Relaxed structures: Cmc21 Sr2Nb2O7(010) on Pnma SrY2O4(001)

3 cells of Sr2Nb2O7(010) on 2 of SrY2O4(001), with [10-1] along [010]; the film is strained by +2.9% and −2.2% in the plane and +0.0% along its normal. The learned potential PET-MAD placed the film on the substrate, for up to three pairs of terminations. DFT then relaxed up to 6 Å on each side of the interface, with the rest of the substrate held and the rest of the film rigid, and the same atoms of each slab alone.

The interface (24 Nb, 148 O, 40 Sr and 32 Y atoms), relaxed in r2SCAN+rVV10:
244
Lattice="6.8076 0 0 0 10.0304 0 0 0 64" pbc="T T F"
O 0.852 9.714 7.575
O 4.256 9.714 7.575
O 2.553 2.806 8.161
O 5.957 2.806 8.161
Sr 0.849 7.52 8.329
Sr 4.253 7.52 8.329
Y 2.554 0.623 8.503
Y 5.958 0.623 8.503
Y 0.851 3.994 8.713
Y 4.255 3.994 8.713
O 2.548 5.667 8.81
O 5.952 5.667 8.81
O 2.552 8.536 9.832
O 5.956 8.536 9.832
O 0.85 1.187 10.196
O 4.254 1.187 10.196
O 0.85 4.256 10.859
O 4.254 4.256 10.859
Y 2.552 5.8 11.257
Y 5.956 5.8 11.257
Y 0.851 9.237 11.267
Y 4.255 9.237 11.267
Sr 2.552 2.4 11.649
Sr 5.956 2.4 11.649
O 0.849 7.079 12.059
O 4.253 7.079 12.059
O 2.553 9.882 12.501
O 5.957 9.882 12.501
O 2.553 4.866 13.299
O 5.957 4.866 13.299
O 0.851 2.122 13.784
O 4.255 2.122 13.784
Sr 2.553 7.5 14.089
Sr 5.957 7.5 14.089
Y 2.553 0.778 14.543
Y 5.957 0.778 14.543
Y 0.851 4.243 14.557
Y 4.255 4.243 14.557
O 0.851 9.28 14.95
O 4.255 9.28 14.95
O 0.851 6.284 15.639
O 4.255 6.284 15.639
O 2.553 3.746 16.105
O 5.957 3.746 16.105
O 2.553 0.751 16.794
O 5.957 0.751 16.794
Y 2.553 5.788 17.187
Y 5.957 5.788 17.187
Y 0.851 9.252 17.201
Y 4.255 9.252 17.201
Sr 0.851 2.53 17.655
Sr 4.255 2.53 17.655
O 2.553 7.908 17.96
O 5.957 7.908 17.96
O 0.851 5.164 18.445
O 4.255 5.164 18.445
O 0.851 0.149 19.243
O 4.255 0.149 19.243
O 2.553 2.893 19.729
O 5.957 2.893 19.729
Sr 0.851 7.545 20.033
Sr 4.255 7.545 20.033
Y 2.553 0.772 20.502
Y 5.957 0.772 20.502
Y 0.851 4.237 20.487
Y 4.255 4.237 20.487
O 2.553 5.766 20.894
O 5.957 5.766 20.894
O 2.553 8.762 21.584
O 5.957 8.762 21.584
O 0.851 1.269 22.049
O 4.255 1.269 22.049
O 0.851 4.264 22.739
O 4.255 4.264 22.739
Y 2.553 5.794 23.145
Y 5.957 5.794 23.145
Y 0.851 9.258 23.131
Y 4.255 9.258 23.131
Sr 2.553 2.485 23.599
Sr 5.957 2.485 23.599
O 0.851 7.137 23.904
O 4.255 7.137 23.904
O 2.553 9.882 24.389
O 5.957 9.882 24.389
O 2.567 4.796 25.121
O 5.944 4.783 25.113
O 0.859 2.059 25.616
O 4.248 2.077 25.669
Sr 2.534 7.504 25.999
Sr 5.973 7.515 25.95
Y 2.545 0.796 26.45
Y 0.853 4.199 26.358
Y 4.256 4.213 26.363
Y 5.967 0.81 26.459
O 0.855 9.345 26.913
O 4.252 9.29 26.862
O 0.842 6.198 27.341
O 4.271 6.259 27.387
O 2.517 3.623 27.89
O 5.99 3.636 27.879
O 5.914 0.75 28.783
O 2.593 0.744 28.914
Y 5.94 5.745 28.916
Y 2.585 5.743 28.967
Y 4.266 9.073 29.007
Y 0.85 9.315 29.132
Sr 4.245 2.496 29.392
O 2.496 7.892 29.375
Sr 0.868 2.748 29.619
O 6.043 7.89 29.563
O 4.285 4.775 30.03
O 0.855 5.205 30.092
O 0.37 0.093 31.63
O 2.257 3.044 31.771
Sr 0.451 7.042 31.752
O 4.836 6.74 31.916
O 4.856 1.656 32.007
O 2.482 8.369 32.233
Sr 4.458 4.273 32.362
O 6.745 4.657 32.446
Sr 2.597 0.745 32.855
Nb 6.077 0.679 32.989
Nb 3.746 7.459 33.139
Nb 1.389 3.961 33.173
O 2.516 5.637 33.251
O 4.888 9.122 33.401
O 0.507 2.1 33.594
O 2.978 2.994 34.477
O 0.616 9.548 34.489
O 5.036 6.137 34.562
O 5.173 1.264 34.958
O 2.982 7.924 35.048
O 0.699 4.525 35.078
Nb 3.895 2.302 35.945
Nb 1.583 8.951 35.937
Sr 2.755 5.612 36.042
Nb 6.131 5.614 35.95
Sr 5.024 9.002 36.042
O 2.747 0.52 36.071
Sr 0.45 2.25 36.112
O 0.498 7.177 36.134
O 5.071 3.825 36.222
O 2.649 3.071 37.273
O 4.919 6.414 37.273
O 0.38 9.758 37.273
O 4.917 1.408 37.681
O 0.379 4.751 37.681
O 2.648 8.095 37.681
O 0.504 2.169 38.788
O 2.773 5.512 38.788
O 5.043 8.856 38.788
Sr 2.731 0.606 38.88
Sr 5 3.95 38.88
Sr 0.462 7.293 38.88
Nb 6.131 0.65 39.013
Nb 1.592 3.994 39.013
Nb 3.862 7.337 39.013
O 2.934 2.88 39.932
O 5.203 6.223 39.932
O 0.665 9.567 39.932
O 5.156 1.231 40.45
O 0.618 4.575 40.45
O 2.887 7.918 40.45
O 2.692 0.56 41.524
O 4.961 3.903 41.524
O 0.422 7.247 41.524
Nb 3.721 2.422 41.797
Nb 5.991 5.766 41.797
Nb 1.452 9.109 41.797
O 2.48 3.262 42.821
O 4.749 6.605 42.821
O 0.21 9.949 42.821
Sr 0.127 2.51 42.995
Sr 2.396 5.854 42.995
Sr 4.665 9.197 42.995
O 4.649 1.642 43.209
O 0.11 4.985 43.209
O 2.38 8.329 43.209
O 1.248 1.639 45.069
O 3.517 4.982 45.069
O 5.786 8.326 45.069
Sr 3.532 2.503 45.284
Sr 5.801 5.846 45.284
Sr 1.263 9.19 45.284
O 5.885 3.254 45.456
O 1.346 6.597 45.456
O 3.615 9.941 45.456
Nb 0.312 2.406 46.481
Nb 2.582 5.75 46.481
Nb 4.851 9.093 46.481
O 6.09 0.562 46.754
O 1.552 3.906 46.754
O 3.821 7.249 46.754
O 1.749 1.237 47.833
O 4.018 4.58 47.833
O 6.288 7.924 47.833
O 6.336 2.881 48.348
O 1.798 6.224 48.348
O 4.067 9.568 48.348
Nb 2.73 0.654 49.267
Nb 4.999 3.997 49.267
Nb 0.461 7.341 49.267
Sr 6.136 0.604 49.395
Sr 1.597 3.947 49.395
Sr 3.867 7.29 49.395
O 3.908 2.17 49.492
O 6.177 5.514 49.492
O 1.639 8.857 49.492
O 1.515 1.399 50.603
O 3.784 4.742 50.603
O 6.053 8.086 50.603
O 6.052 3.08 51.011
O 1.514 6.423 51.011
O 3.783 9.767 51.011
O 6.175 0.503 52.135
O 1.637 3.846 52.135
O 3.906 7.19 52.135
Sr 3.879 2.272 52.234
Sr 6.149 5.615 52.234
Sr 1.61 8.959 52.234
Nb 0.468 2.29 52.334
Nb 2.738 5.633 52.334
Nb 5.007 8.977 52.334
O 1.817 1.219 53.251
O 4.087 4.563 53.251
O 6.356 7.906 53.251
O 6.316 2.881 53.793
O 1.777 6.224 53.793
O 4.046 9.568 53.793
O 3.764 2.291 54.86
O 6.034 5.634 54.86
O 1.495 8.977 54.86
Nb 2.494 0.723 55.204
Nb 4.763 4.067 55.204
Nb 0.224 7.41 55.204
Sr 5.759 0.842 55.793
Sr 1.221 4.185 55.793
Sr 3.49 7.529 55.793
O 1.24 1.648 56.105
O 3.509 4.992 56.105
O 5.778 8.335 56.105
O 5.814 3.306 56.473
O 1.276 6.649 56.473
O 3.545 9.993 56.473

The strained slab of Cmc21 Sr2Nb2O7(010) alone (24 Nb, 84 O and 24 Sr atoms), relaxed in r2SCAN+rVV10:
132
Lattice="6.8076 0 0 0 10.0304 0 0 0 38.4" pbc="T T F"
O 2.423 3.287 6.864
O 4.692 6.629 6.864
O 0.152 9.972 6.863
O 4.666 1.619 7.247
O 0.128 4.964 7.245
O 2.399 8.309 7.247
Sr 2.374 0.816 7.522
Sr 4.645 4.157 7.527
Sr 0.107 7.501 7.522
Nb 5.922 0.693 8.147
Nb 1.383 4.038 8.146
Nb 3.653 7.381 8.147
O 0.378 2.267 8.49
O 2.647 5.611 8.491
O 4.921 8.951 8.493
O 2.906 2.886 9.558
O 5.173 6.225 9.558
O 0.639 9.576 9.558
O 5.215 1.211 10.092
O 0.676 4.555 10.091
O 2.946 7.899 10.092
Nb 3.871 2.273 11.011
Nb 6.14 5.616 11.011
Nb 1.602 8.961 11.01
Sr 0.473 2.26 11.115
Sr 2.742 5.604 11.115
Sr 5.011 8.948 11.116
O 2.774 0.493 11.212
O 5.044 3.836 11.212
O 0.503 7.181 11.209
O 2.65 3.064 12.334
O 4.92 6.408 12.334
O 0.381 9.751 12.334
O 4.919 1.401 12.741
O 0.38 4.745 12.741
O 2.649 8.088 12.741
O 0.505 2.162 13.848
O 2.775 5.506 13.848
O 5.044 8.849 13.848
Sr 2.732 0.6 13.94
Sr 5.001 3.943 13.94
Sr 0.463 7.287 13.94
Nb 6.132 0.643 14.074
Nb 1.593 3.987 14.074
Nb 3.863 7.33 14.074
O 2.935 2.873 14.993
O 5.204 6.216 14.993
O 0.666 9.56 14.993
O 5.157 1.225 15.511
O 0.619 4.568 15.511
O 2.888 7.912 15.511
O 2.693 0.553 16.584
O 4.962 3.897 16.584
O 0.423 7.24 16.584
Nb 3.722 2.415 16.858
Nb 5.992 5.759 16.858
Nb 1.453 9.102 16.858
O 2.481 3.255 17.881
O 4.75 6.599 17.881
O 0.212 9.942 17.881
Sr 0.128 2.503 18.056
Sr 2.397 5.847 18.056
Sr 4.666 9.19 18.056
O 4.65 1.635 18.27
O 0.111 4.979 18.27
O 2.381 8.322 18.27
O 1.249 1.632 20.13
O 3.518 4.976 20.13
O 5.788 8.319 20.13
Sr 3.533 2.496 20.345
Sr 5.803 5.84 20.345
Sr 1.264 9.183 20.345
O 5.886 3.247 20.516
O 1.347 6.591 20.516
O 3.617 9.934 20.516
Nb 0.313 2.4 21.542
Nb 2.583 5.743 21.542
Nb 4.852 9.087 21.542
O 6.091 0.556 21.814
O 1.553 3.899 21.814
O 3.822 7.242 21.814
O 1.75 1.23 22.894
O 4.019 4.574 22.894
O 6.289 7.917 22.894
O 6.337 2.874 23.409
O 1.799 6.218 23.409
O 4.068 9.561 23.409
Nb 2.731 0.647 24.327
Nb 5 3.991 24.327
Nb 0.462 7.334 24.327
Sr 6.137 0.597 24.456
Sr 1.599 3.94 24.456
Sr 3.868 7.284 24.456
O 3.909 2.164 24.552
O 6.179 5.507 24.552
O 1.64 8.851 24.552
O 1.516 1.392 25.664
O 3.785 4.736 25.664
O 6.054 8.079 25.664
O 6.053 3.073 26.071
O 1.515 6.417 26.071
O 3.784 9.76 26.071
O 6.176 0.496 27.196
O 1.638 3.84 27.196
O 3.907 7.183 27.196
Sr 3.881 2.265 27.294
Sr 6.15 5.609 27.294
Sr 1.611 8.952 27.294
Nb 0.469 2.283 27.395
Nb 2.739 5.626 27.395
Nb 5.008 8.97 27.395
O 1.818 1.213 28.311
O 4.088 4.556 28.311
O 6.357 7.9 28.311
O 6.317 2.874 28.854
O 1.778 6.218 28.854
O 4.048 9.561 28.854
O 3.765 2.284 29.921
O 6.035 5.627 29.921
O 1.496 8.971 29.921
Nb 2.495 0.717 30.265
Nb 4.764 4.06 30.265
Nb 0.225 7.404 30.265
Sr 5.76 0.835 30.854
Sr 1.222 4.179 30.854
Sr 3.491 7.522 30.854
O 1.241 1.642 31.166
O 3.51 4.985 31.166
O 5.779 8.329 31.166
O 5.815 3.299 31.534
O 1.277 6.643 31.534
O 3.546 9.986 31.534
